Relaxed point defects in TaSb3O8 (Pc)

Each is one defect in a periodic cell, named by the atoms that it adds and removes. Nearby atoms may have rearranged, and its site needn't be the most stable one. Unless it was free, the lattice is the bulk crystal's, which may come from another functional.

One Ta vacancy (O64Sb24Ta7, charge +1), loosely relaxed in r2SCAN:
95
Lattice="0 -11.0128 0 9.7919 -5.5064 -0.0052 0.0329 0 11.866" pbc="T T T"
Ta 9.739 -10.476 0.023
Ta 4.91 -10.424 0.033
Ta 4.887 -4.899 0.023
Sb 7.324 -13.19 0.066
Sb 7.373 -7.661 0.227
O 3.56 -11.865 0.493
O 3.38 -9.231 0.639
O 3.75 -6.455 0.56
O 8.493 -9.163 0.749
O 3.507 -3.68 0.676
O 8.613 -11.903 0.784
O 8.226 -14.651 0.952
O 1.546 -2.316 1.676
O 1.531 -7.863 1.757
O 0.863 -5.102 1.835
O 6.395 -13.239 1.923
O 5.627 -10.548 1.885
O 6.272 -7.888 1.885
O 8.53 -6.709 1.896
O 5.706 -5.014 1.889
O 0.916 -10.607 1.993
Sb 7.302 -14.996 2.691
Sb 2.252 -9.462 2.844
Sb 0.402 -1.246 2.844
Sb 2.196 -4.046 2.887
Sb 7.019 -9.585 3.03
Sb 0.219 -6.838 2.986
Sb 5.085 -6.714 3.042
Sb 5.052 -12.351 3.118
O 0.689 -2.991 3.968
O 5.614 -14.036 4.149
O 5.591 -8.678 4.117
O 1.654 -5.852 4.085
O 6.49 -11.365 4.18
O 0.872 -8.602 4.185
O 6.554 -6.011 4.171
O 1.346 -11.48 4.424
O 8.512 -7.518 5.348
O 3.838 -4.783 5.271
O 8.464 -13.034 5.414
O 3.694 -10.31 5.448
O 3.533 -7.553 5.354
O 8.833 -15.822 5.505
O 8.715 -10.245 5.457
O 3.382 -2.044 5.596
Ta 2.489 -6.059 5.888
Ta 7.349 -6.035 5.916
Sb 4.922 -3.323 5.947
Ta 7.366 -11.581 5.992
Sb 4.903 -8.845 5.954
Ta 2.382 -11.552 6.058
Sb 0.063 -8.779 6.053
Sb 9.799 -8.745 6.053
O 1.48 -4.382 6.519
O 5.903 -12.754 6.602
O 5.944 -7.303 6.593
O 1.057 -7.185 6.615
O 6.304 -4.531 6.594
O 6.244 -10.047 6.655
O 1.497 -9.876 7.1
O 0.926 -1.642 7.078
O 3.377 -5.944 7.74
O 8.942 -14.166 7.846
O 4.082 -8.682 7.789
O 8.111 -6.142 7.833
O 4.186 -3.226 7.821
O 8.08 -11.458 7.895
O 3.205 -11.424 7.977
O 9.098 -8.738 8.029
Sb 4.867 -6.853 8.797
Sb 4.782 -12.433 8.876
Sb 2.805 -9.633 8.939
Sb 2.789 -4.228 8.888
Sb 7.692 -15.311 9.008
Sb 9.57 -12.461 8.975
Sb 7.559 -9.693 8.99
Sb 9.55 -6.905 9.015
O 9.215 -5.184 9.849
O 4.16 -10.543 10.04
O 3.551 -7.839 9.961
O 4.203 -5.166 10.028
O 3.593 -2.546 10.065
O 8.247 -13.445 10.158
O 8.877 -10.662 10.153
O 1.349 -1.308 10.178
O 1.514 -9.096 10.282
O 8.324 -7.862 10.267
O 1.173 -6.453 11.185
O 1.258 -3.703 11.243
O 6.198 -11.76 11.281
O 6.015 -3.462 11.284
O 6.096 -8.98 11.366
O 6.472 -6.144 11.42
Sb 2.46 -2.224 11.65
Sb 2.512 -7.732 11.672

One Ta vacancy (O64Sb24Ta7, charge +3), loosely relaxed in r2SCAN:
95
Lattice="0 -11.0128 0 9.7919 -5.5064 -0.0052 0.0329 0 11.866" pbc="T T T"
Ta 9.753 -10.481 0.033
Sb 7.314 -13.213 0.219
Sb 7.408 -7.683 0.226
O 3.559 -11.875 0.508
O 3.387 -9.257 0.606
O 3.74 -6.499 0.573
O 3.495 -3.715 0.591
O 8.443 -9.256 0.762
O 8.648 -11.993 0.869
O 8.174 -14.604 1.642
O 1.508 -7.891 1.739
O 8.59 -6.732 1.694
O 1.568 -2.325 1.651
O 0.873 -5.115 1.819
O 6.125 -13.243 1.909
O 5.614 -10.528 1.918
O 6.31 -7.896 1.899
O 5.457 -5.04 1.897
O 0.884 -10.601 1.967
Sb 6.735 -3.977 2.842
Sb 0.395 -1.253 2.78
Sb 2.209 -9.477 2.863
Sb 2.193 -4.051 2.875
Sb 7.107 -9.59 3.033
Sb 0.199 -6.861 2.981
Sb 5.087 -6.813 3.047
Sb 4.972 -12.111 3.112
O 0.671 -2.987 3.929
O 6.735 -5.662 3.955
O 5.687 -8.641 4.128
O 1.673 -5.843 4.065
O 5.717 -14.003 4.175
O 6.507 -11.334 4.175
O 0.881 -8.587 4.199
O 1.389 -11.481 4.365
O 3.886 -4.778 5.223
O 3.532 -7.56 5.33
O 8.498 -7.485 5.288
O 8.464 -13.031 5.432
O 3.726 -10.311 5.401
O 8.877 -15.778 5.485
O 8.713 -10.226 5.454
O 3.415 -2.045 5.544
Ta 2.494 -6.052 5.847
Sb 4.917 -8.838 5.936
Ta 2.4 -11.555 6.018
Ta 7.381 -11.571 6.021
Sb 9.805 -8.721 6.016
Ta 7.437 -5.992 5.992
Sb 4.908 -3.327 5.985
Sb 0.085 -8.743 6.083
O 5.944 -7.22 6.426
O 1.51 -4.348 6.482
O 5.889 -12.744 6.574
O 1.077 -7.152 6.63
O 6.328 -4.511 6.557
O 6.258 -10.02 6.664
O 0.932 -1.627 7.011
O 1.531 -9.864 7.084
O 3.372 -5.912 7.712
O 4.1 -8.661 7.763
O 8.15 -6.144 7.798
O 4.168 -3.217 7.818
O 8.974 -14.166 7.908
O 8.083 -11.475 7.907
O 3.233 -11.417 7.94
O 9.117 -8.731 8.02
Sb 4.846 -6.852 8.762
Sb 2.744 -4.217 8.828
Sb 4.786 -12.422 8.869
Sb 2.811 -9.635 8.897
Sb 9.602 -12.47 9.047
Sb 7.574 -9.71 8.99
Sb 9.555 -6.928 9.022
Sb 7.711 -15.241 9.125
O 3.554 -7.839 9.942
O 9.179 -5.24 9.906
O 4.167 -10.554 10.022
O 4.187 -5.164 9.981
O 3.638 -2.56 10.072
O 1.407 -1.344 10.077
O 8.852 -10.715 10.181
O 1.513 -9.106 10.239
O 8.331 -13.535 10.325
O 8.342 -7.891 10.276
O 1.168 -6.474 11.178
O 1.202 -3.682 11.24
O 6.2 -11.818 11.341
O 6.116 -9.013 11.382
O 6.409 -6.213 11.445
O 6.201 -3.608 11.437
Sb 2.471 -2.229 11.627
Sb 2.497 -7.772 11.66
Ta 4.85 -4.971 11.803
Ta 4.94 -10.432 11.859

One Ta vacancy (O64Sb24Ta7, charge -1), loosely relaxed in r2SCAN:
95
Lattice="0 -11.0128 0 9.7919 -5.5064 -0.0052 0.0329 0 11.866" pbc="T T T"
Sb 7.357 -13.158 0.045
Ta 4.915 -10.365 0.024
Sb 2.518 -7.667 0.042
Ta 0.016 -4.946 0.014
Sb 7.405 -7.648 0.22
O 3.584 -11.836 0.545
O 3.529 -3.657 0.643
O 8.698 -11.912 0.745
O 8.478 -9.171 0.732
O 3.852 -6.413 0.683
O 3.642 -9.108 0.817
O 8.222 -14.635 0.935
O 1.587 -2.293 1.681
O 8.57 -6.693 1.824
O 6.42 -13.216 1.913
O 5.696 -10.572 1.891
O 0.912 -10.542 1.931
O 6.287 -7.872 1.879
O 1.62 -7.775 1.889
O 0.854 -5.028 1.865
O 5.705 -4.988 1.887
Sb 7.289 -14.976 2.683
Sb 0.436 -1.196 2.787
Sb 2.217 -9.517 2.974
Sb 0.197 -6.784 2.982
Sb 5.053 -6.7 2.984
Sb 2.177 -4.016 2.969
Sb 5.053 -12.33 3.091
Sb 7.005 -9.553 3.05
O 0.651 -2.978 3.978
O 5.611 -14.054 4.115
O 5.571 -8.669 4.142
O 0.77 -8.577 4.105
O 6.535 -6.025 4.124
O 1.623 -5.823 4.109
O 6.489 -11.362 4.183
O 1.464 -11.465 4.268
O 8.711 -15.829 5.342
O 3.852 -4.878 5.29
O 8.399 -13.051 5.356
O 3.828 -10.408 5.407
O 8.744 -10.292 5.445
O 3.437 -7.637 5.36
O 8.451 -7.567 5.401
O 3.329 -2.156 5.438
Sb 9.775 -14.33 5.934
Ta 2.46 -6.112 5.919
Ta 7.3 -6.047 5.866
Sb 4.873 -3.336 5.908
Ta 7.336 -11.58 5.976
Sb 4.875 -8.859 6
Sb 9.795 -8.769 6.042
Ta 2.469 -11.548 6.106
O 1.47 -4.413 6.527
O 5.868 -12.749 6.572
O 1.363 -10.011 6.582
O 6.314 -10.011 6.641
O 5.868 -7.255 6.577
O 0.974 -7.221 6.571
O 6.304 -4.511 6.565
O 0.908 -1.685 7.073
O 8.919 -14.199 7.776
O 3.27 -11.651 7.827
O 4.114 -8.753 7.812
O 8.111 -6.139 7.8
O 3.323 -6.021 7.766
O 4.226 -3.293 7.818
O 8.095 -11.487 7.891
O 9.098 -8.759 8.023
Sb 4.771 -12.422 8.831
Sb 4.781 -7.099 8.759
Sb 9.55 -12.491 8.909
Sb 2.828 -4.266 8.903
Sb 7.687 -4.341 8.943
Sb 7.589 -9.691 9.022
Sb 9.602 -6.901 8.951
Sb 2.387 -9.637 9.424
O 9.312 -16.143 9.72
O 3.367 -7.856 10.04
O 3.598 -2.538 10.045
O 8.236 -13.442 10.111
O 8.948 -10.665 10.124
O 4.07 -10.569 10.124
O 4.184 -5.183 10.074
O 8.371 -7.821 10.236
O 1.388 -1.198 10.188
O 1.488 -9.082 11.121
O 1.22 -3.575 11.233
O 6.257 -11.711 11.294
O 6.136 -8.944 11.298
O 1.341 -6.276 11.287
O 6.029 -3.415 11.269
O 6.534 -6.103 11.435
Sb 2.505 -2.184 11.646
Ta 4.951 -4.859 11.846

One Ta vacancy (O64Sb24Ta7, charge -3), loosely relaxed in r2SCAN:
95
Lattice="0 -11.0128 0 9.7919 -5.5064 -0.0052 0.0329 0 11.866" pbc="T T T"
Ta 4.888 -10.363 0.037
Sb 7.334 -13.155 0.061
Ta 9.765 -10.438 0.073
Sb 2.485 -7.656 0.089
Sb 7.381 -7.622 0.053
O 3.558 -11.815 0.553
O 3.487 -3.63 0.643
O 8.386 -9.202 0.701
O 8.809 -6.504 0.681
O 3.803 -6.374 0.731
O 8.671 -11.922 0.774
O 3.698 -9.057 0.775
O 8.182 -14.596 1.012
O 1.472 -2.213 1.699
O 6.355 -13.184 1.931
O 0.907 -10.461 1.868
O 5.703 -10.524 1.907
O 6.481 -7.763 1.895
O 1.643 -7.75 1.908
O 0.791 -4.967 1.926
O 5.711 -4.977 1.877
Sb 9.752 -6.55 2.432
Sb 7.21 -14.898 2.753
Sb 7.063 -9.538 3.023
Sb 0.267 -6.815 3
Sb 5.09 -6.716 2.957
Sb 2.118 -3.893 3.034
Sb 5.04 -12.271 3.145
Sb 2.204 -9.718 3.112
O 5.589 -14.046 4.123
O 5.64 -8.666 4.147
O 0.801 -8.622 4.15
O 6.557 -6.014 4.114
O 1.674 -5.859 4.134
O 6.529 -11.372 4.188
O 0.783 -3.109 4.249
O 1.686 -11.355 4.275
O 3.868 -4.887 5.316
O 8.744 -15.866 5.373
O 8.406 -13.105 5.371
O 3.882 -10.397 5.439
O 3.481 -7.656 5.393
O 8.789 -10.368 5.489
O 8.426 -7.658 5.515
O 3.384 -2.169 5.485
Ta 2.474 -6.134 5.929
Ta 7.348 -6.104 5.851
Sb 9.796 -14.359 5.969
Ta 2.458 -11.55 6.047
Ta 7.369 -11.611 5.995
Sb 4.919 -8.863 6.024
Sb 4.897 -3.361 5.951
Sb 0.068 -3.334 6.064
O 5.901 -12.78 6.585
O 6.359 -10.024 6.642
O 0.999 -7.255 6.59
O 5.884 -7.249 6.585
O 6.333 -4.538 6.575
O 1.369 -10.028 6.664
O 1.501 -4.501 6.66
O 0.935 -1.711 7.057
O 8.925 -14.215 7.803
O 3.277 -11.619 7.843
O 8.122 -6.144 7.793
O 3.322 -6.025 7.797
O 8.116 -11.532 7.902
O 4.167 -8.746 7.854
O 4.223 -3.312 7.851
O 9.147 -8.807 8.022
Sb 4.782 -7.054 8.802
Sb 4.72 -12.403 8.866
Sb 9.621 -6.919 8.915
Sb 7.677 -4.365 8.927
Sb 2.78 -4.255 8.897
Sb 9.553 -12.494 8.967
Sb 7.598 -9.702 9.009
Sb 2.424 -9.587 9.391
O 9.292 -16.176 9.713
O 8.236 -13.455 10.144
O 8.933 -10.688 10.143
O 4.056 -10.563 10.136
O 8.291 -7.866 10.097
O 3.375 -7.819 10.066
O 4.126 -5.165 10.079
O 3.555 -2.52 10.084
O 1.373 -1.238 10.139
O 1.502 -9.067 11.1
O 6.119 -8.967 11.244
O 1.152 -3.566 11.247
O 6.245 -11.713 11.312
O 1.313 -6.265 11.321
O 6.306 -6.175 11.298
O 6.022 -3.421 11.292
Sb 2.435 -2.178 11.698
Ta 4.902 -4.854 11.841

One Ta vacancy (O64Sb24Ta7, charge -5), loosely relaxed in r2SCAN:
95
Lattice="0 -11.0128 0 9.7919 -5.5064 -0.0052 0.0329 0 11.866" pbc="T T T"
Ta 9.785 -10.372 -0.004
Sb 7.353 -13.124 0.056
Ta 4.913 -10.349 0.059
Sb 2.483 -7.595 0.062
Sb 7.391 -7.62 0.089
O 3.452 -3.672 0.648
O 3.822 -11.916 0.7
O 8.785 -11.947 0.709
O 8.347 -9.252 0.722
O 3.572 -9.114 0.717
O 3.847 -6.388 0.712
O 8.821 -6.547 0.775
O 8.158 -14.599 0.985
O 1.545 -2.195 1.806
O 6.423 -13.122 1.949
O 5.69 -10.457 1.943
O 0.955 -10.437 1.85
O 1.618 -7.708 1.863
O 6.515 -7.733 1.95
O 0.816 -4.975 1.873
O 5.71 -4.944 1.89
Sb 0.018 -0.997 2.521
Sb 7.221 -14.889 2.762
Sb 0.238 -6.776 2.934
Sb 7.084 -9.515 3.043
Sb 5.129 -6.686 3.04
Sb 2.126 -3.92 3.015
Sb 5.024 -12.266 3.127
Sb 2.237 -9.656 3.092
O 5.627 -14.07 4.084
O 0.767 -8.637 4.115
O 1.683 -5.921 4.091
O 0.669 -3.243 4.114
O 6.51 -11.386 4.193
O 1.746 -11.348 4.161
O 5.66 -8.644 4.165
O 6.546 -5.954 4.167
O 3.866 -4.93 5.281
O 3.473 -2.177 5.346
O 8.775 -15.933 5.354
O 8.354 -13.201 5.4
O 3.921 -10.451 5.392
O 8.775 -10.488 5.389
O 8.31 -7.753 5.419
O 3.478 -7.696 5.398
Ta 2.45 -6.159 5.898
Ta 7.4 -6.153 5.946
Sb 4.894 -3.396 5.905
Sb 9.805 -14.41 5.953
Ta 7.349 -11.672 5.973
Ta 2.401 -11.648 5.984
Sb 4.902 -8.926 6.014
Sb 9.797 -8.917 5.963
O 6.304 -4.547 6.548
O 0.995 -1.828 6.504
O 5.865 -12.816 6.604
O 6.381 -10.054 6.649
O 1.419 -10.049 6.602
O 0.98 -7.29 6.557
O 5.851 -7.297 6.626
O 1.484 -4.567 6.574
O 8.977 -14.291 7.825
O 3.21 -11.693 7.802
O 9.106 -8.965 7.816
O 3.315 -6.067 7.785
O 8.056 -6.05 7.786
O 4.143 -3.339 7.816
O 8.083 -11.598 7.885
O 4.167 -8.807 7.861
Sb 4.798 -7.102 8.734
Sb 4.646 -12.474 8.827
Sb 7.658 -9.682 8.869
Sb 7.603 -4.404 8.89
Sb 2.737 -4.301 8.909
Sb 9.535 -12.53 8.955
Sb 2.411 -9.601 9.468
Sb 0.105 -1.246 9.459
O 9.069 -16.088 9.989
O 3.344 -2.464 10.029
O 8.183 -13.395 10.123
O 8.992 -10.649 10.084
O 3.391 -7.84 10.053
O 4.147 -5.118 10.072
O 4.036 -10.592 10.182
O 8.313 -7.843 10.181
O 1.442 -11.757 10.97
O 1.382 -8.878 11.034
O 6.338 -11.614 11.328
O 6.046 -8.876 11.327
O 1.426 -6.113 11.271
O 6.35 -6.121 11.341
O 1.087 -3.386 11.269
O 5.953 -3.331 11.319
Ta 4.932 -4.853 11.838
Sb 2.502 -2.104 11.842

One Ta vacancy (O64Sb24Ta7, charge +2, atomic moments summing to 0.8 μB), loosely relaxed in r2SCAN:
95
Lattice="0 -11.0128 0 9.7919 -5.5064 -0.0052 0.0329 0 11.866" pbc="T T T"
Ta 4.886 -10.445 0.014
Ta 9.726 -10.471 0.076
Sb 7.368 -7.666 0.096
Sb 7.303 -13.219 0.225
O 3.536 -11.866 0.521
O 3.435 -9.236 0.601
O 3.721 -6.483 0.615
O 3.492 -3.688 0.585
O 8.401 -9.243 0.738
O 8.62 -11.994 0.893
O 8.716 -6.537 0.971
O 8.17 -14.585 1.701
O 1.498 -2.283 1.677
O 1.55 -7.876 1.788
O 6.091 -13.24 1.909
O 0.929 -10.509 1.865
O 5.643 -10.504 1.923
O 6.458 -7.808 1.913
O 0.817 -5.064 1.876
O 5.481 -5.057 1.875
Sb 0.163 -1.11 2.558
Sb 6.7 -3.955 2.853
Sb 7.148 -9.58 3.018
Sb 2.199 -9.55 2.993
Sb 0.224 -6.867 2.988
Sb 5.101 -6.829 3.007
Sb 2.132 -3.994 2.984
Sb 4.982 -12.081 3.143
O 6.752 -5.656 3.94
O 5.716 -8.637 4.117
O 1.683 -5.844 4.097
O 0.766 -3.027 4.121
O 5.687 -13.998 4.185
O 6.546 -11.338 4.169
O 0.875 -8.585 4.227
O 1.546 -11.302 4.318
O 3.889 -4.794 5.247
O 3.53 -7.592 5.342
O 8.448 -13.081 5.443
O 3.805 -10.332 5.438
O 8.447 -7.562 5.406
O 8.904 -15.818 5.489
O 8.77 -10.297 5.469
O 3.418 -2.063 5.534
Sb 4.95 -8.832 5.949
Ta 2.502 -6.08 5.872
Ta 2.413 -11.552 5.994
Ta 7.402 -11.589 6.03
Ta 7.445 -6.017 5.967
Sb 0.058 -3.262 6.014
Sb 4.906 -3.333 6.01
Sb 0.082 -8.767 6.105
O 5.917 -7.189 6.425
O 5.886 -12.739 6.57
O 1.071 -7.17 6.64
O 6.343 -4.507 6.558
O 1.541 -4.393 6.581
O 6.322 -9.999 6.652
O 0.942 -1.63 6.987
O 1.543 -9.864 7.075
O 3.357 -5.925 7.739
O 4.131 -8.669 7.789
O 8.135 -6.128 7.8
O 4.151 -3.219 7.835
O 8.98 -14.194 7.929
O 8.104 -11.516 7.914
O 3.231 -11.403 7.964
O 9.144 -8.762 8.004
Sb 4.839 -6.833 8.815
Sb 2.7 -4.216 8.807
Sb 4.764 -12.412 8.906
Sb 2.819 -9.628 8.908
Sb 7.586 -9.727 8.976
Sb 9.557 -6.944 8.976
Sb 7.708 -15.28 9.118
Sb 9.602 -12.488 9.083
O 9.174 -5.276 9.905
O 4.164 -10.558 10.041
O 3.53 -7.824 9.966
O 4.141 -5.149 9.985
O 1.394 -1.399 10.038
O 3.623 -2.539 10.102
O 8.854 -10.728 10.194
O 8.289 -7.925 10.171
O 8.329 -13.549 10.343
O 1.52 -9.133 10.264
O 1.145 -6.485 11.227
O 6.178 -11.844 11.344
O 6.254 -6.279 11.289
O 1.181 -3.693 11.264
O 6.099 -9.037 11.356
O 6.232 -3.651 11.465
Sb 2.482 -7.773 11.713
Sb 2.433 -2.23 11.657
Ta 4.813 -4.961 11.8

One Ta vacancy (O64Sb24Ta7, charge -2, atomic moments summing to 0.8 μB), loosely relaxed in r2SCAN:
95
Lattice="0 -11.0128 0 9.7919 -5.5064 -0.0052 0.0329 0 11.866" pbc="T T T"
Sb 7.336 -13.148 0.04
Ta 4.899 -10.353 0.031
Ta 9.771 -10.438 0.06
Sb 2.496 -7.652 0.076
Sb 7.401 -7.613 0.137
O 3.56 -11.817 0.553
O 3.502 -3.639 0.65
O 8.41 -9.196 0.713
O 3.825 -6.389 0.716
O 8.674 -11.917 0.764
O 3.668 -9.076 0.799
O 8.197 -14.613 0.942
O 8.71 -6.504 1.104
O 1.538 -2.243 1.743
O 6.391 -13.205 1.919
O 5.694 -10.551 1.896
O 0.919 -10.449 1.891
O 1.644 -7.755 1.918
O 6.401 -7.812 1.901
O 0.811 -4.99 1.915
O 5.716 -4.986 1.868
Sb 7.264 -14.944 2.686
Sb 0.241 -1.066 2.678
Sb 7.028 -9.551 3.032
Sb 0.233 -6.798 3
Sb 5.077 -6.703 2.963
Sb 2.15 -3.958 3.027
Sb 5.049 -12.319 3.123
Sb 2.227 -9.591 3.059
O 5.61 -14.064 4.119
O 5.599 -8.675 4.142
O 0.791 -8.598 4.137
O 6.57 -6.028 4.102
O 1.644 -5.847 4.137
O 1.607 -11.41 4.183
O 6.507 -11.374 4.187
O 0.753 -3.06 4.17
O 8.736 -15.859 5.346
O 3.864 -4.893 5.314
O 8.402 -13.084 5.362
O 3.849 -10.408 5.417
O 3.454 -7.659 5.374
O 3.368 -2.168 5.449
O 8.772 -10.344 5.474
O 8.434 -7.632 5.473
Ta 2.467 -6.134 5.933
Ta 7.33 -6.09 5.85
Sb 4.895 -3.359 5.932
Sb 9.781 -14.35 5.955
Ta 7.352 -11.599 5.986
Sb 4.896 -8.863 6.01
Ta 2.469 -11.561 6.066
Sb 0.05 -3.312 6.051
O 5.889 -12.775 6.582
O 1.366 -10.037 6.595
O 6.332 -10.023 6.638
O 0.988 -7.252 6.589
O 5.872 -7.249 6.568
O 1.491 -4.475 6.619
O 6.332 -4.531 6.572
O 0.925 -1.704 7.048
O 8.923 -14.214 7.79
O 3.265 -11.65 7.815
O 4.142 -8.753 7.83
O 8.12 -6.145 7.793
O 3.315 -6.031 7.789
O 4.22 -3.31 7.834
O 8.104 -11.507 7.901
O 9.134 -8.782 8.029
Sb 4.773 -7.082 8.789
Sb 9.548 -12.488 8.945
Sb 4.732 -12.417 8.855
Sb 9.613 -6.91 8.933
Sb 7.679 -4.365 8.924
Sb 2.791 -4.264 8.895
Sb 7.603 -9.692 9.021
Sb 2.389 -9.613 9.422
O 9.297 -16.161 9.719
O 8.225 -13.441 10.119
O 8.945 -10.675 10.139
O 4.05 -10.569 10.129
O 3.361 -7.84 10.058
O 4.14 -5.178 10.074
O 3.561 -2.529 10.065
O 8.334 -7.837 10.173
O 1.376 -1.211 10.168
O 1.491 -9.071 11.122
O 6.242 -11.704 11.294
O 6.12 -8.944 11.279
O 1.32 -6.266 11.318
O 6.382 -6.148 11.331
O 1.171 -3.556 11.266
O 6.01 -3.407 11.275
Sb 2.467 -2.181 11.686
Ta 4.923 -4.857 11.832

One Ta vacancy (O64Sb24Ta7, charge -4, atomic moments summing to 0.8 μB), loosely relaxed in r2SCAN:
95
Lattice="0 -11.0128 0 9.7919 -5.5064 -0.0052 0.0329 0 11.866" pbc="T T T"
Sb 7.353 -13.125 0.045
Ta 4.925 -10.342 0.045
Sb 2.499 -7.598 0.052
Sb 7.408 -7.622 0.159
O 8.79 -11.954 0.71
O 3.832 -11.919 0.689
O 8.367 -9.255 0.744
O 3.569 -9.12 0.741
O 3.86 -6.396 0.705
O 3.478 -3.681 0.666
O 8.156 -14.61 0.958
O 8.759 -6.559 1.117
O 1.614 -2.221 1.829
O 6.429 -13.133 1.935
O 5.682 -10.478 1.935
O 0.933 -10.43 1.871
O 1.617 -7.724 1.871
O 0.825 -4.996 1.869
O 5.707 -4.948 1.89
O 6.451 -7.771 1.955
Sb 7.236 -14.907 2.741
Sb 0.255 -1.041 2.681
Sb 0.202 -6.77 2.92
Sb 2.231 -9.563 3.046
Sb 5.115 -6.672 3.043
Sb 2.148 -3.99 3.023
Sb 5.017 -12.281 3.091
Sb 7.057 -9.525 3.054
O 0.656 -3.163 4.048
O 5.623 -14.074 4.074
O 1.687 -11.383 4.097
O 0.759 -8.616 4.108
O 1.649 -5.901 4.091
O 6.487 -11.389 4.189
O 5.625 -8.654 4.163
O 6.552 -5.959 4.154
O 8.776 -15.934 5.325
O 3.854 -4.93 5.275
O 3.453 -2.176 5.341
O 8.343 -13.192 5.396
O 3.884 -10.453 5.372
O 8.755 -10.469 5.361
O 3.451 -7.693 5.389
O 8.299 -7.737 5.366
Sb 9.79 -14.406 5.944
Sb 9.768 -8.898 5.943
Ta 2.437 -6.154 5.904
Ta 7.387 -6.139 5.945
Sb 4.889 -3.393 5.885
Ta 2.413 -11.653 6.018
Ta 7.331 -11.667 5.955
Sb 4.879 -8.926 6.001
O 1.464 -4.541 6.53
O 6.298 -4.543 6.532
O 0.968 -1.804 6.463
O 5.851 -12.81 6.601
O 6.354 -10.057 6.648
O 1.419 -10.048 6.556
O 0.965 -7.283 6.555
O 5.839 -7.297 6.614
O 8.977 -14.295 7.818
O 3.207 -11.713 7.792
O 9.092 -8.939 7.801
O 3.31 -6.062 7.776
O 8.053 -6.049 7.775
O 4.148 -3.339 7.811
O 8.074 -11.581 7.876
O 4.156 -8.8 7.852
Sb 4.813 -7.091 8.712
Sb 4.667 -12.494 8.815
Sb 7.662 -9.692 8.85
Sb 9.532 -12.532 8.94
Sb 7.615 -4.412 8.9
Sb 2.745 -4.303 8.913
Sb 2.436 -9.568 9.438
Sb 0.125 -1.238 9.496
O 9.079 -16.08 10.007
O 3.41 -7.832 10.045
O 3.346 -2.46 10.018
O 8.182 -13.391 10.111
O 8.998 -10.641 10.075
O 4.157 -5.12 10.071
O 4.032 -10.584 10.174
O 8.375 -7.805 10.279
O 1.409 -8.889 11.024
O 1.396 -0.785 11.041
O 6.342 -11.61 11.316
O 6.061 -8.867 11.343
O 1.422 -6.132 11.271
O 1.13 -3.42 11.29
O 5.95 -3.328 11.299
O 6.407 -6.11 11.382
Ta 9.818 -10.379 11.849
Ta 4.954 -4.857 11.836
Sb 2.534 -2.123 11.836

One Sb vacancy (O64Sb23Ta8, charge +1), loosely relaxed in r2SCAN:
95
Lattice="0 -11.0128 0 9.7919 -5.5064 -0.0052 0.0329 0 11.866" pbc="T T T"
Ta 0.029 -10.558 0.002
Ta 9.76 -10.503 0.003
Ta 4.914 -4.92 0.048
Ta 4.923 -10.393 0.093
Sb 2.51 -2.219 0.133
Sb 7.386 -13.194 0.18
O 3.541 -6.355 0.421
O 8.432 -9.28 0.47
O 8.689 -14.637 0.564
O 3.513 -9.144 0.581
O 3.816 -11.932 0.727
O 8.689 -6.465 0.656
O 3.635 -3.639 0.809
O 8.798 -12.023 1.1
O 1.469 -7.827 1.591
O 0.971 -10.644 1.781
O 5.587 -10.498 1.943
O 6.536 -7.835 1.855
O 5.616 -5.184 1.852
O 6.537 -13.26 1.958
O 0.762 -5.153 1.952
O 1.663 -2.346 1.971
Sb 5.038 -12.411 2.934
Sb 5.041 -6.85 2.9
Sb 7.022 -9.602 3.044
Sb 2.139 -9.519 2.982
Sb 0.208 -6.893 2.958
Sb 2.212 -4.178 3.098
Sb 0.294 -1.293 3.105
Sb 7.198 -4.248 3.301
O 0.582 -8.616 3.768
O 5.654 -8.62 4.132
O 6.334 -5.976 4.147
O 5.636 -3.23 4.145
O 8.495 -12.436 4.21
O 6.209 -11.284 4.192
O 1.465 -5.969 4.242
O 0.873 -3.082 4.173
O 1.586 -11.273 4.293
O 8.153 -15.588 5.096
O 8.626 -10.139 5.316
O 8.55 -7.39 5.278
O 3.607 -10.151 5.414
O 3.598 -4.71 5.37
O 3.634 -12.922 5.566
O 3.452 -7.523 5.56
Ta 7.399 -11.611 5.718
Sb 4.909 -8.851 5.973
Sb 9.779 -8.751 5.968
Ta 7.353 -6.012 5.981
Sb 4.906 -3.376 6.013
Ta 2.368 -6.064 6.143
Ta 2.483 -11.531 6.16
O 6.319 -13.038 6.452
O 6.266 -10.188 6.538
O 1.328 -4.44 6.633
O 5.999 -7.398 6.658
O 1.027 -1.696 6.659
O 6.04 -4.747 6.759
O 1.622 -10.161 7.584
O 1.197 -6.849 7.596
O 8.257 -11.47 7.693
O 8.894 -8.661 7.766
O 8.247 -5.874 7.761
O 3.533 -5.824 7.76
O 3.556 -11.508 7.921
O 4.236 -8.795 7.878
O 4.152 -3.159 7.888
O 9.148 -14.128 8.061
Sb 7.558 -9.759 8.774
Sb 4.867 -6.889 8.811
Sb 9.539 -12.421 8.894
Sb 9.584 -6.911 8.903
Sb 7.698 -15.087 8.962
Sb 2.858 -9.727 8.98
Sb 2.784 -4.204 8.971
Sb 4.81 -12.531 9.064
O 3.28 -7.894 9.841
O 9.077 -10.663 9.933
O 8.15 -7.895 10.007
O 4.222 -5.082 10.028
O 8.973 -5.187 10.094
O 3.349 -2.427 10.149
O 8.231 -13.258 10.194
O 4.079 -10.694 10.157
O 1.468 -9.352 10.712
O 0.993 -6.601 10.804
O 6.019 -8.968 11.249
O 1.3 -0.969 11.247
O 6.232 -6.246 11.25
O 6.388 -11.661 11.428
O 6.13 -3.478 11.36
O 1.323 -3.76 11.475
Sb 2.41 -7.761 11.661
Sb 7.355 -7.68 11.83
